Relaxed point defects in LiSiSe2 (P-1)

Each is one defect in a periodic cell, named by the atoms that it adds and removes. Nearby atoms may have rearranged, and its site needn't be the most stable one. Unless it was free, the lattice is the bulk crystal's, which may come from another functional.

Si in place of one Se atom (Li18Se35Si19, charge +4), loosely relaxed in r2SCAN:
72
Lattice="0.5355 5.8227 -9.9778 9.8248 8.0326 -0.0067 10.607 -8.0423 0.0055" pbc="T T T"
Li 7.186 5.858 -9.755
Se 15.009 3.05 -9.685
Si 11.931 0.983 -9.513
Si 8.177 9.007 -9.482
Se 8.18 3.333 -9.306
Se 11.14 11.321 -9.282
Si 14.969 8.922 -9.178
Se 13.326 -0.834 -9.07
Se 9.614 7.227 -8.991
Se 16.526 7.155 -8.82
Li 5.144 8.634 -8.363
Li 8.977 0.94 -8.253
Li 11.665 8.951 -8.274
Se 11.508 2.179 -7.51
Se 7.505 10.147 -7.516
Li 14.008 3.142 -7.414
Se 6.277 6.32 -7.431
Se 10.018 -1.495 -7.323
Se 4.493 1.89 -7.189
Si 12.214 -1.217 -7.067
Si 8.426 6.782 -7.035
Li 9.871 11.71 -7.048
Li 6.83 3.848 -6.865
Se 14.115 5.688 -6.89
Si 16.184 6.737 -6.584
Se 2.553 4.945 -6.148
Si 12.696 0.796 -6.022
Se 9.69 5.15 -5.976
Si 8.679 8.813 -5.992
Se 14.832 1.354 -5.845
Se 10.801 9.456 -5.774
Si 5.94 0.825 -5.746
Se 7.933 1.8 -5.702
Li 9.538 -0.012 -5.286
Li 5.321 7.041 -5.034
Si 7.705 -2.399 -4.883
Li 11.643 7.167 -4.852
Se 13.39 4.672 -4.819
Se 9.607 -3.748 -4.487
Si 11.86 -2.907 -4.264
Se 6.241 4.608 -4.239
Se 18.081 0.794 -3.979
Se 11.48 1.029 -4.004
Si 8.392 5.151 -4.037
Si 15.502 4.905 -3.893
Se 4.606 0.75 -3.832
Si 12.323 -0.936 -3.086
Li 7.168 2.445 -3.131
Li 10.795 -6.09 -2.997
Se 7.965 -0.927 -3.045
Si 5.619 -1.051 -2.893
Li 14.055 1.803 -2.945
Si 8.673 7.142 -2.934
Se 12.89 -4.408 -2.849
Se 14.507 -0.721 -2.757
Se 9.59 3.779 -2.566
Se 10.814 7.599 -2.466
Se 16.132 3.453 -2.274
Li 5.331 5.013 -1.851
Li 8.93 -3.156 -1.568
Li 11.796 5.274 -1.547
Se 11.222 -1.428 -1.098
Se 7.485 6.649 -0.989
Se 4.53 -1.431 -0.898
Si 12.598 -3.297 -0.79
Se 5.998 2.413 -0.797
Se 9.588 -5.512 -0.644
Si 8.89 4.827 -0.572
Se 12.749 2.35 -0.427
Si 5.842 -3.293 -0.33
Li 13.833 -0.225 -0.271
Li 20.346 0.011 -0.015

Si in place of one Se atom (Li18Se35Si19, charge -2), relaxed in r2SCAN:
72
Lattice="0.5355 5.8227 -9.9778 9.8248 8.0326 -0.0067 10.607 -8.0423 0.0055" pbc="T T T"
Li 11.145 -2.203 -9.964
Li 14.155 5.886 -9.891
Si 12.005 1.023 -9.419
Si 8.203 9.02 -9.448
Si 15.005 9.05 -9.421
Se 8.2 3.241 -9.271
Se 15.036 3.259 -9.26
Se 11.229 11.267 -9.293
Se 13.422 -0.796 -8.983
Se 9.606 7.194 -8.999
Se 16.417 7.27 -8.997
Li 8.852 0.721 -8.214
Li 15.735 0.759 -8.219
Li 12.033 8.694 -8.195
Se 10.116 -1.784 -7.472
Se 6.295 6.279 -7.46
Se 13.119 6.331 -7.458
Se 7.572 10.126 -7.457
Se 4.566 2.105 -7.427
Se 11.377 2.089 -7.423
Si 12.224 -1.293 -7.025
Si 8.423 6.731 -7.039
Li 6.957 3.622 -6.891
Si 15.353 6.558 -6.949
Li 9.967 11.743 -6.851
Li 14.026 3.867 -6.709
Si 16.634 4.891 -6.074
Si 5.759 0.63 -6.024
Si 12.573 0.725 -5.96
Se 9.612 5.038 -5.984
Se 2.821 5.054 -5.983
Si 8.765 8.758 -5.988
Se 7.872 1.341 -5.778
Se 14.699 1.314 -5.78
Se 10.882 9.375 -5.789
Li 8.625 -1.274 -5.093
Li 15.767 -1.089 -4.975
Li 12.161 6.883 -5.018
Se 10.079 -3.535 -4.195
Se 6.25 4.519 -4.182
Si 15.326 5.076 -4.21
Se 13.099 4.518 -4.148
Si 12.196 -2.924 -3.99
Se 4.545 0.738 -4.009
Se 11.367 0.803 -3.97
Se 18.136 0.773 -3.993
Si 8.382 5.105 -4.007
Li 7.074 2.047 -3.191
Li 10.938 -5.878 -3.113
Li 13.995 2.243 -3.087
Si 5.726 -1.01 -2.988
Si 12.545 -0.9 -2.934
Si 8.737 7.126 -2.949
Se 9.573 3.733 -2.553
Se 13.391 -4.299 -2.529
Se 7.841 -0.447 -2.506
Se 14.67 -0.444 -2.498
Se 16.399 3.752 -2.506
Se 10.852 7.611 -2.52
Li 8.932 -2.909 -1.779
Li 12.131 5.093 -1.766
Li 5.213 5.122 -1.726
Se 4.543 -1.39 -0.972
Se 11.369 -1.392 -0.976
Se 7.56 6.636 -0.983
Se 9.745 -5.433 -0.677
Se 5.923 2.592 -0.696
Se 12.733 2.598 -0.691
Si 5.925 -3.22 -0.538
Si 12.783 -3.207 -0.52
Si 8.97 4.805 -0.544
Li 6.786 -0.042 -0.046

Si in place of one Se atom (Li18Se35Si19, charge +1, atomic moments summing to 0.4 μB), loosely relaxed in r2SCAN:
72
Lattice="0.5355 5.8227 -9.9778 9.8248 8.0326 -0.0067 10.607 -8.0423 0.0055" pbc="T T T"
Li 13.957 5.952 -9.73
Si 12.059 1.041 -9.459
Se 15.088 3.343 -9.373
Si 8.213 9.03 -9.4
Si 15.009 9.11 -9.388
Se 8.251 3.263 -9.259
Se 11.197 11.288 -9.244
Se 13.431 -0.783 -8.958
Se 16.362 7.244 -9.013
Se 9.62 7.211 -8.949
Li 8.927 0.714 -8.266
Li 5.26 8.656 -8.213
Li 11.899 8.819 -8.17
Se 10.038 -1.786 -7.549
Se 11.463 2.15 -7.473
Se 6.319 6.245 -7.473
Se 4.589 2.154 -7.39
Se 7.554 10.103 -7.407
Li 13.599 3.815 -7.224
Se 13.121 6.325 -7.24
Si 12.139 -1.283 -7.063
Si 8.445 6.718 -6.99
Si 15.301 6.775 -6.979
Li 7.084 3.67 -6.863
Li 9.917 11.766 -6.87
Se 2.723 5.016 -6.051
Si 5.798 0.776 -5.951
Se 9.614 4.981 -5.997
Se 16.619 5.161 -6.001
Si 12.385 0.691 -5.897
Si 8.765 8.755 -5.938
Se 7.925 1.355 -5.788
Se 10.875 9.446 -5.795
Si 14.57 1.207 -5.3
Li 5.043 6.328 -5.239
Li 8.924 -1.14 -5.031
Li 12.134 7.355 -4.909
Se 13.593 3.493 -4.626
Se 10.019 -3.579 -4.185
Si 12.132 -2.956 -4.05
Se 10.9 0.633 -4.084
Se 6.303 4.398 -4.128
Si 15.235 5.041 -4.121
Se 4.569 0.797 -3.968
Si 8.424 5.076 -4.003
Se 18.212 0.81 -3.921
Se 14.527 -0.159 -3.236
Li 10.892 -5.933 -3.123
Si 12.318 -0.856 -3.122
Li 7.212 2.062 -3.095
Si 5.736 -0.969 -2.979
Si 8.764 7.104 -2.956
Se 13.43 -4.237 -2.6
Se 7.85 -0.446 -2.489
Li 14.276 2.302 -2.529
Se 9.625 3.732 -2.523
Se 16.455 3.788 -2.491
Se 10.912 7.529 -2.53
Li 9.004 -2.902 -1.726
Li 5.437 4.893 -1.689
Li 11.924 5.181 -1.553
Se 4.532 -1.417 -1.027
Se 11.453 -1.307 -1.014
Se 7.571 6.642 -0.998
Se 9.783 -5.403 -0.696
Si 12.818 -3.18 -0.605
Se 5.944 2.545 -0.643
Se 12.699 2.635 -0.609
Si 5.977 -3.178 -0.506
Si 8.959 4.813 -0.529
Li 10.618 -8.008 0
Li 6.843 -0.036 -0.018

Si in place of one Se atom (Li18Se35Si19, charge +3, atomic moments summing to 0.5 μB), loosely relaxed in r2SCAN:
72
Lattice="0.5355 5.8227 -9.9778 9.8248 8.0326 -0.0067 10.607 -8.0423 0.0055" pbc="T T T"
Li 20.888 5.836 -9.944
Li 7.143 5.854 -9.791
Si 11.98 0.956 -9.465
Se 15.057 3.104 -9.468
Se 8.159 3.3 -9.476
Si 8.171 9.038 -9.463
Se 11.154 11.333 -9.263
Si 14.952 8.983 -9.249
Se 13.373 -0.859 -9.006
Se 9.589 7.234 -9.001
Se 16.5 7.242 -8.868
Li 15.751 0.64 -8.272
Li 8.939 0.871 -8.295
Li 11.667 8.957 -8.264
Se 11.463 2.111 -7.462
Se 7.541 10.165 -7.473
Se 6.274 6.317 -7.425
Se 10.058 -1.604 -7.321
Se 4.554 2.059 -7.283
Li 13.859 3.247 -7.257
Si 12.243 -1.275 -7.015
Si 8.416 6.79 -7.036
Li 6.899 3.83 -6.919
Se 13.681 6.024 -6.947
Li 9.952 11.743 -6.911
Si 15.92 6.775 -6.678
Se 2.704 4.967 -6.064
Si 12.672 0.747 -5.974
Se 9.659 5.136 -5.986
Si 8.726 8.811 -5.981
Si 5.913 0.88 -5.836
Se 14.795 1.344 -5.777
Se 10.871 9.389 -5.809
Se 7.954 1.758 -5.724
Li 9.456 -0.178 -5.234
Si 17.358 5.469 -5.235
Li 15.918 -0.995 -4.962
Se 13.218 4.619 -5.023
Li 11.689 7.129 -4.904
Se 9.919 -3.759 -4.281
Se 6.248 4.619 -4.212
Si 12.058 -2.983 -4.12
Si 15.355 4.892 -4.12
Se 18.13 0.824 -3.974
Se 11.464 0.908 -3.952
Si 8.396 5.163 -4.02
Se 4.602 0.811 -3.902
Se 7.861 -1.149 -3.276
Li 10.952 -6.009 -3.062
Si 5.542 -1.087 -3.068
Li 7.117 2.445 -3.141
Si 12.452 -0.988 -2.995
Si 8.704 7.164 -2.935
Li 13.897 1.798 -2.798
Se 13.222 -4.386 -2.675
Se 14.612 -0.627 -2.599
Se 9.592 3.787 -2.548
Se 10.852 7.602 -2.491
Se 15.937 3.441 -2.449
Li 5.259 5.04 -1.805
Li 9.063 -3.185 -1.722
Li 11.78 5.316 -1.55
Se 11.306 -1.462 -1.024
Se 4.508 -1.408 -1.024
Se 18.125 -1.361 -0.979
Se 5.973 2.468 -0.765
Se 9.671 -5.52 -0.652
Si 12.708 -3.301 -0.653
Si 8.901 4.849 -0.553
Si 5.798 -3.286 -0.498
Se 12.667 2.316 -0.348
Li 13.85 -0.199 -0.123

Si in place of one Se atom (Li18Se35Si19, charge -1, atomic moments summing to 0.3 μB), relaxed in r2SCAN:
72
Lattice="0.5355 5.8227 -9.9778 9.8248 8.0326 -0.0067 10.607 -8.0423 0.0055" pbc="T T T"
Li 11.151 -2.207 -9.966
Li 14.141 5.872 -9.954
Si 8.199 9.037 -9.452
Si 12.004 1.022 -9.423
Si 14.984 9.042 -9.429
Se 8.188 3.236 -9.274
Se 15.039 3.259 -9.265
Se 11.234 11.277 -9.288
Se 13.424 -0.797 -8.987
Se 9.594 7.207 -8.998
Se 16.395 7.243 -9.039
Li 8.878 0.714 -8.233
Li 15.74 0.744 -8.222
Li 11.977 8.719 -8.208
Se 6.289 6.279 -7.456
Se 13.102 6.29 -7.476
Se 7.587 10.139 -7.451
Se 10.132 -1.759 -7.445
Se 4.56 2.057 -7.408
Se 11.374 2.093 -7.423
Si 12.252 -1.284 -7.021
Si 15.306 6.569 -7.028
Si 8.416 6.738 -7.036
Li 6.962 3.647 -6.869
Li 9.99 11.739 -6.856
Li 13.77 3.813 -6.762
Si 5.769 0.611 -6.017
Si 12.585 0.741 -5.963
Se 9.617 5.048 -5.986
Si 16.683 4.999 -6.002
Se 2.842 5.059 -5.98
Si 8.766 8.762 -5.981
Se 7.878 1.316 -5.796
Se 14.705 1.366 -5.783
Se 10.889 9.368 -5.789
Li 8.954 -1.131 -5.001
Li 15.79 -1.087 -4.978
Li 12.092 6.904 -5.006
Se 10.098 -3.536 -4.182
Se 6.263 4.5 -4.188
Se 13.072 4.492 -4.165
Si 15.275 5.015 -4.145
Si 12.219 -2.931 -3.987
Se 4.546 0.713 -4.02
Se 11.347 0.783 -3.984
Se 18.14 0.78 -3.989
Si 8.389 5.106 -4.004
Li 7.088 2.065 -3.176
Li 10.948 -5.896 -3.104
Li 13.961 2.187 -3.074
Si 5.736 -1.016 -2.999
Si 12.55 -0.905 -2.938
Si 8.739 7.129 -2.949
Se 13.408 -4.3 -2.518
Se 7.848 -0.472 -2.516
Se 14.672 -0.431 -2.516
Se 9.587 3.739 -2.547
Se 16.372 3.702 -2.494
Se 10.859 7.606 -2.521
Li 8.959 -2.934 -1.758
Li 12.074 5.103 -1.754
Li 5.23 5.127 -1.742
Se 4.543 -1.398 -1.012
Se 11.373 -1.385 -0.978
Se 7.565 6.647 -0.983
Se 9.739 -5.434 -0.673
Se 5.924 2.594 -0.696
Se 12.707 2.596 -0.687
Si 5.915 -3.226 -0.532
Si 12.781 -3.203 -0.519
Si 8.974 4.818 -0.544
Li 6.783 -0.022 -0.03

Se in place of one Li atom (Li17Se37Si18, charge +1), relaxed in r2SCAN:
72
Lattice="0.5355 5.8227 -9.9778 9.8248 8.0326 -0.0067 10.607 -8.0423 0.0055" pbc="T T T"
Li 20.951 5.82 -9.974
Li 14.011 5.855 -9.812
Si 12.032 0.988 -9.418
Si 15.008 9.027 -9.441
Si 8.153 9.065 -9.412
Se 8.201 3.28 -9.276
Se 15.041 3.259 -9.295
Se 11.205 11.236 -9.337
Se 13.4 -0.862 -8.987
Se 16.408 7.208 -8.987
Se 9.514 7.216 -8.943
Li 15.716 0.753 -8.285
Li 8.926 0.733 -8.208
Li 11.914 8.783 -8.237
Se 10.045 -1.706 -7.466
Se 4.568 2.092 -7.443
Se 11.508 2.081 -7.383
Se 6.21 6.331 -7.391
Se 13.097 6.322 -7.406
Se 7.572 10.16 -7.409
Si 12.199 -1.389 -7.041
Si 8.379 6.796 -6.955
Si 15.248 6.752 -7.014
Li 6.982 3.662 -6.908
Li 13.711 3.82 -6.934
Li 9.986 11.731 -6.896
Se 2.557 4.757 -6.148
Si 12.617 0.624 -5.96
Si 5.755 0.744 -5.954
Se 9.527 5.032 -6.002
Se 16.435 5.037 -5.996
Si 8.782 8.824 -5.907
Se 14.793 1.222 -5.775
Se 10.93 9.34 -5.826
Se 7.865 1.4 -5.735
Li 8.938 -1.149 -5.017
Se 15.762 -1.122 -4.985
Li 11.995 6.97 -4.951
Se 13.088 4.408 -4.241
Se 6.169 4.57 -4.203
Se 10.01 -3.525 -4.144
Si 12.161 -3.019 -4.07
Se 4.516 0.779 -3.975
Se 11.443 0.788 -3.966
Si 15.196 5.071 -4.019
Si 8.338 5.182 -4.015
Se 18.387 1.052 -3.827
Li 10.955 -5.915 -3.078
Li 7.204 2.002 -3.059
Li 13.976 2.166 -3.058
Si 12.579 -0.99 -3.028
Si 5.703 -0.937 -2.956
Si 8.746 7.197 -2.934
Se 13.37 -4.352 -2.563
Se 7.848 -0.497 -2.553
Se 14.757 -0.542 -2.599
Se 9.451 3.73 -2.588
Se 16.382 3.722 -2.529
Se 10.899 7.521 -2.507
Li 12.001 5.077 -1.776
Li 9.022 -2.956 -1.733
Li 5.228 5.059 -1.684
Se 4.535 -1.4 -0.988
Se 11.442 -1.399 -1.039
Se 7.543 6.675 -0.988
Se 12.748 2.531 -0.696
Se 5.903 2.559 -0.676
Se 9.734 -5.422 -0.634
Si 12.794 -3.253 -0.561
Si 8.912 4.824 -0.559
Si 5.94 -3.214 -0.53
Li 6.894 -0.033 -0.127

Se in place of one Li atom (Li17Se37Si18, charge +3), relaxed in r2SCAN:
72
Lattice="0.5355 5.8227 -9.9778 9.8248 8.0326 -0.0067 10.607 -8.0423 0.0055" pbc="T T T"
Li 7.353 5.836 -9.974
Si 8.308 9.046 -9.45
Si 11.888 1.03 -9.368
Se 8.305 3.169 -9.361
Si 14.996 9.058 -9.427
Se 11.367 11.44 -9.404
Se 14.952 3.147 -9.284
Se 13.256 -0.914 -9.008
Se 9.672 7.209 -9.003
Se 16.394 7.218 -9.014
Li 5.363 8.825 -8.255
Li 8.715 0.765 -8.173
Li 12.076 8.456 -8.094
Se 10.104 -2.035 -7.525
Se 6.318 6.247 -7.505
Se 13.155 6.155 -7.506
Se 7.714 10.177 -7.474
Se 11.242 2.001 -7.373
Se 4.55 2.093 -7.423
Si 8.437 6.715 -7.074
Si 15.26 6.71 -7.04
Si 12.204 -1.414 -6.931
Li 7.035 3.675 -6.929
Li 13.839 3.632 -6.832
Li 10.14 11.581 -6.751
Si 5.718 0.709 -5.964
Se 9.652 5.037 -6.024
Se 16.489 5.043 -5.993
Si 8.79 8.729 -6.007
Si 12.496 0.657 -5.946
Se 14.64 1.188 -5.899
Se 2.838 4.972 -5.944
Se 7.844 1.343 -5.768
Se 10.941 9.241 -5.716
Li 12.157 6.775 -5.183
Li 5.177 6.924 -4.998
Li 8.814 -0.964 -4.799
Se 10.031 -3.429 -4.265
Se 13.127 4.468 -4.215
Se 6.33 4.623 -4.086
Si 12.182 -2.916 -3.974
Se 4.483 0.77 -3.988
Se 11.315 0.777 -3.959
Se 18.134 0.843 -4.037
Si 15.253 5.104 -4.018
Si 8.474 5.156 -4.036
Li 10.83 -5.769 -3.224
Li 7.131 2.179 -3.152
Li 13.934 2.14 -3.051
Si 8.766 7.228 -3.051
Si 5.712 -0.897 -2.942
Si 12.533 -0.901 -2.909
Se 16.419 3.721 -2.557
Se 9.729 3.812 -2.61
Se 13.259 -4.363 -2.508
Se 14.651 -0.43 -2.478
Se 7.817 -0.344 -2.476
Se 10.867 7.846 -2.46
Li 8.893 -2.647 -1.886
Li 12.256 5.053 -1.811
Li 15.612 -3.006 -1.728
Se 4.574 -1.402 -0.97
Se 11.301 -1.396 -0.98
Se 7.714 6.724 -0.975
Se 6.022 2.669 -0.699
Se 9.606 -5.621 -0.581
Si 5.971 -3.243 -0.554
Se 12.66 2.647 -0.618
Si 9.085 4.783 -0.616
Si 12.666 -3.233 -0.532
Se 0.003 -0.001 -0.002
Li 13.618 -0.024 -0.007

Se in place of one Li atom (Li17Se37Si18, charge -1), loosely relaxed in r2SCAN:
72
Lattice="0.5355 5.8227 -9.9778 9.8248 8.0326 -0.0067 10.607 -8.0423 0.0055" pbc="T T T"
Li 7.353 5.733 -9.911
Si 12.004 1.001 -9.452
Si 8.287 8.78 -9.417
Si 15.021 9.028 -9.439
Se 8.225 3.221 -9.253
Se 15.012 3.19 -9.308
Se 11.257 11.255 -9.332
Se 13.351 -0.833 -9.038
Se 16.433 7.216 -8.977
Se 9.64 6.949 -8.915
Li 15.709 0.657 -8.266
Li 11.953 8.789 -8.319
Li 8.956 0.74 -8.185
Se 11.397 2.124 -7.456
Se 13.145 6.25 -7.477
Se 7.628 10.022 -7.522
Se 4.583 2.078 -7.43
Se 6.326 6.242 -7.378
Se 10.047 -1.659 -7.337
Si 12.197 -1.279 -7.066
Si 15.262 6.726 -7.019
Li 10.001 11.764 -7.029
Li 13.85 3.688 -6.866
Si 8.459 6.694 -6.933
Li 7.061 3.745 -6.708
Si 5.786 0.724 -5.963
Si 12.592 0.73 -6.008
Se 16.458 5.017 -5.995
Se 2.807 5.068 -6.031
Si 8.853 8.772 -6.036
Se 10.971 9.42 -5.935
Se 14.72 1.33 -5.803
Se 7.899 1.369 -5.767
Se 9.629 5.127 -5.722
Li 11.875 6.875 -5.112
Li 15.824 -1.07 -4.961
Li 9.086 -1.041 -4.941
Se 10.084 -3.523 -4.207
Se 13.118 4.477 -4.193
Se 18.294 0.938 -4.08
Se 6.307 4.597 -4.101
Si 12.2 -2.906 -4.042
Se 4.589 0.812 -3.971
Se 11.38 0.806 -4.005
Si 15.234 5.096 -4.008
Si 8.386 5.311 -3.708
Li 11.075 -5.885 -3.263
Li 13.995 2.131 -3.136
Li 7.184 2.168 -3.129
Si 12.57 -0.897 -2.965
Si 5.761 -0.91 -2.944
Si 8.924 7.446 -2.823
Se 11.121 7.653 -2.757
Se 13.376 -4.297 -2.574
Se 7.891 -0.455 -2.517
Se 14.692 -0.444 -2.514
Se 9.624 3.746 -2.539
Se 16.428 3.732 -2.539
Li 9.025 -2.835 -1.79
Li 5.092 4.971 -1.829
Li 11.981 5.235 -1.784
Se 4.582 -1.401 -0.982
Se 11.379 -1.372 -1.009
Se 9.75 -5.259 -0.799
Se 18.701 0.026 -0.779
Se 5.981 2.416 -0.674
Se 12.776 2.561 -0.709
Si 12.746 -3.224 -0.56
Se 7.151 5.882 -0.568
Si 5.974 -3.231 -0.526
Si 9.025 4.57 -0.442
Li 13.651 -0.007 -0.009

Se in place of one Li atom (Li17Se37Si18, charge -3), loosely relaxed in r2SCAN:
72
Lattice="0.5355 5.8227 -9.9778 9.8248 8.0326 -0.0067 10.607 -8.0423 0.0055" pbc="T T T"
Si 14.995 9.013 -9.477
Si 11.977 1.011 -9.421
Se 8.281 3.075 -9.387
Se 14.969 3.266 -9.288
Si 8.287 9.157 -9.343
Se 11.284 11.405 -9.218
Se 16.348 7.138 -9.065
Se 13.404 -0.786 -8.963
Se 9.673 7.431 -8.947
Li 11.801 8.827 -8.354
Li 8.892 0.592 -8.343
Se 6.322 6.006 -8.161
Li 5.185 8.529 -8.187
Se 10.092 -1.764 -7.486
Se 4.624 2.068 -7.456
Se 13.053 6.237 -7.5
Se 11.275 2.078 -7.445
Se 18.218 2.217 -7.347
Si 15.18 6.685 -7.086
Si 12.208 -1.298 -7.015
Li 13.738 3.681 -6.885
Li 10.105 11.712 -6.855
Li 7.009 3.69 -6.838
Si 7.737 6.763 -6.612
Si 5.783 0.649 -6.024
Si 12.523 0.745 -5.97
Se 7.931 1.128 -5.952
Se 2.756 5.019 -6.004
Se 16.377 4.994 -6.034
Se 9.268 5.122 -5.952
Si 8.763 8.78 -5.975
Se 10.956 9.29 -5.894
Se 14.598 1.429 -5.801
Li 9.012 -1.12 -5.052
Se 6.118 6.792 -4.97
Li 11.91 6.92 -5.015
Se 10.063 -3.492 -4.202
Se 13.027 4.502 -4.216
Si 7.79 5.389 -4.153
Se 4.49 0.674 -4.071
Si 12.184 -2.886 -4.009
Se 11.253 0.791 -3.999
Se 6.352 3.699 -3.955
Si 15.161 5.071 -4.044
Se 18.639 1.16 -3.776
Li 0.564 1.992 -3.213
Li 13.901 2.13 -3.153
Si 5.704 -0.948 -2.972
Si 12.488 -0.869 -2.923
Si 8.751 7.135 -2.922
Se 7.848 -0.486 -2.575
Se 16.339 3.658 -2.612
Se 13.361 -4.266 -2.535
Li 7.698 2.2 -2.533
Se 10.947 7.466 -2.535
Se 14.548 -0.348 -2.412
Se 9.659 3.9 -2.411
Li 5.29 5.033 -1.866
Li 9.045 -3.033 -1.771
Li 11.944 5.079 -1.741
Se 4.537 -1.478 -1.041
Se 11.252 -1.424 -0.994
Se 18.209 -1.286 -0.915
Se 9.803 -5.51 -0.742
Se 12.688 2.633 -0.688
Si 5.962 -3.277 -0.59
Se 5.979 2.76 -0.587
Si 12.719 -3.199 -0.529
Si 9.019 4.896 -0.496
Li 7.347 0.151 -0.083
Li 13.524 -0.005 -0.015
Li 9.882 8.01 -0.05

Se in place of one Li atom (Li17Se37Si18, charge -2, atomic moments summing to 0.7 μB), loosely relaxed in r2SCAN:
72
Lattice="0.5355 5.8227 -9.9778 9.8248 8.0326 -0.0067 10.607 -8.0423 0.0055" pbc="T T T"
Li 0.585 5.798 -9.972
Si 14.98 9.021 -9.475
Si 11.973 1.002 -9.428
Se 8.27 3.103 -9.384
Si 8.235 9.099 -9.382
Se 14.981 3.24 -9.291
Se 11.25 11.333 -9.26
Se 16.355 7.161 -9.062
Se 13.4 -0.796 -8.965
Se 9.59 7.351 -8.911
Li 8.893 0.608 -8.312
Li 11.803 8.762 -8.346
Li 5.144 8.593 -8.158
Se 6.276 6.017 -8.006
Se 10.098 -1.77 -7.478
Se 4.608 2.081 -7.458
Se 11.284 2.073 -7.45
Se 13.058 6.25 -7.496
Se 18.196 2.175 -7.377
Si 15.187 6.699 -7.087
Si 12.217 -1.294 -7.01
Li 7.102 3.63 -6.893
Li 13.736 3.679 -6.881
Li 10.098 11.739 -6.863
Si 7.913 6.758 -6.686
Si 5.773 0.669 -6.023
Si 12.53 0.748 -5.966
Se 2.778 5.027 -6.004
Se 16.376 5.003 -6.035
Si 8.796 8.8 -5.992
Se 7.919 1.178 -5.909
Se 9.384 5.111 -5.941
Se 10.96 9.326 -5.875
Se 14.607 1.436 -5.788
Li 9 -1.127 -5.046
Li 12.006 6.97 -4.986
Se 6.313 6.86 -4.901
Se 10.065 -3.517 -4.205
Se 13.015 4.52 -4.212
Se 4.49 0.7 -4.062
Se 6.29 3.912 -4.057
Si 12.188 -2.897 -4.015
Se 11.263 0.783 -3.996
Si 15.154 5.076 -4.047
Si 8.049 5.306 -4.042
Se 18.542 1.11 -3.811
Li 0.514 2.094 -3.157
Li 13.896 2.123 -3.152
Si 5.701 -0.944 -2.979
Si 12.495 -0.882 -2.925
Si 8.809 7.174 -2.892
Li 7.532 2.144 -2.709
Se 7.845 -0.493 -2.582
Se 16.33 3.672 -2.608
Se 13.358 -4.284 -2.543
Se 9.578 3.865 -2.497
Se 10.972 7.545 -2.486
Se 14.561 -0.368 -2.414
Li 9.039 -3.025 -1.779
Li 5.234 5.075 -1.841
Li 11.953 5.079 -1.757
Se 4.546 -1.45 -1.031
Se 11.264 -1.433 -0.993
Se 18.195 -1.306 -0.934
Se 9.773 -5.508 -0.731
Se 12.681 2.62 -0.698
Si 5.948 -3.267 -0.588
Se 5.947 2.692 -0.642
Si 12.722 -3.214 -0.535
Si 8.971 4.861 -0.52
Li 7.207 0.024 -0.067
Li 13.528 -0.004 -0.016

Se in place of one Si atom (Li18Se37Si17, charge +2), loosely relaxed in r2SCAN:
72
Lattice="0.5355 5.8227 -9.9778 9.8248 8.0326 -0.0067 10.607 -8.0423 0.0055" pbc="T T T"
Li 14.112 5.816 -9.944
Li 7.263 5.92 -9.919
Se 8.297 3.244 -9.354
Si 8.208 9.042 -9.373
Si 14.999 9.076 -9.388
Si 12.063 0.929 -9.301
Se 14.832 3.268 -9.284
Se 3.106 7.52 -9.306
Se 20.22 5.826 -9.212
Se 11.282 11.162 -9.131
Se 9.584 7.189 -8.96
Se 16.399 7.259 -8.931
Li 15.633 0.834 -8.346
Li 11.981 8.592 -8.181
Li 8.601 1.029 -8.099
Se 4.578 2.146 -7.379
Se 6.287 6.221 -7.418
Se 13.104 6.253 -7.439
Se 7.613 10.148 -7.382
Se 11.354 2.072 -7.343
Si 8.401 6.695 -7
Si 15.214 6.759 -6.986
Li 7.02 3.713 -6.817
Li 13.732 3.656 -6.847
Li 10.063 11.473 -6.686
Se 11.499 -1.296 -6.603
Se 2.48 5.089 -6.008
Se 16.479 5.102 -5.965
Si 8.782 8.72 -5.961
Si 5.717 0.748 -5.91
Si 12.494 0.723 -5.898
Se 9.62 5.02 -5.925
Se 14.646 1.126 -5.848
Se 10.933 9.267 -5.781
Se 7.86 1.342 -5.694
Li 11.996 6.789 -5.048
Li 15.853 -1.081 -4.91
Li 8.801 -1.107 -4.757
Se 13.142 4.43 -4.235
Se 9.915 -3.566 -4.101
Se 6.28 4.603 -4.027
Si 15.236 5.123 -3.992
Si 12.04 -2.898 -3.925
Se 4.479 0.835 -3.939
Se 18.24 0.801 -3.922
Se 11.409 0.947 -3.859
Si 8.427 5.125 -3.927
Li 0.428 2.082 -3.324
Li 13.949 2.078 -3.113
Li 7.053 2.196 -3.063
Si 8.893 7.168 -2.955
Si 5.664 -0.87 -2.914
Si 12.481 -0.866 -2.895
Se 11.029 7.581 -2.612
Se 13.194 -4.309 -2.5
Se 14.627 -0.502 -2.469
Se 9.65 3.746 -2.494
Se 16.411 3.757 -2.518
Se 7.768 -0.321 -2.442
Li 12.161 4.95 -1.878
Li 8.867 -2.577 -1.848
Li 15.504 -3.029 -1.67
Se 11.225 -1.304 -0.977
Se 4.53 -1.396 -0.936
Se 7.753 6.737 -0.912
Se 12.737 2.616 -0.643
Se 5.937 2.67 -0.634
Si 5.956 -3.217 -0.52
Si 12.533 -3.181 -0.525
Si 9.068 4.734 -0.471
Se 9.504 -5.797 -0.096
Li 1.625 -0.424 -0.142
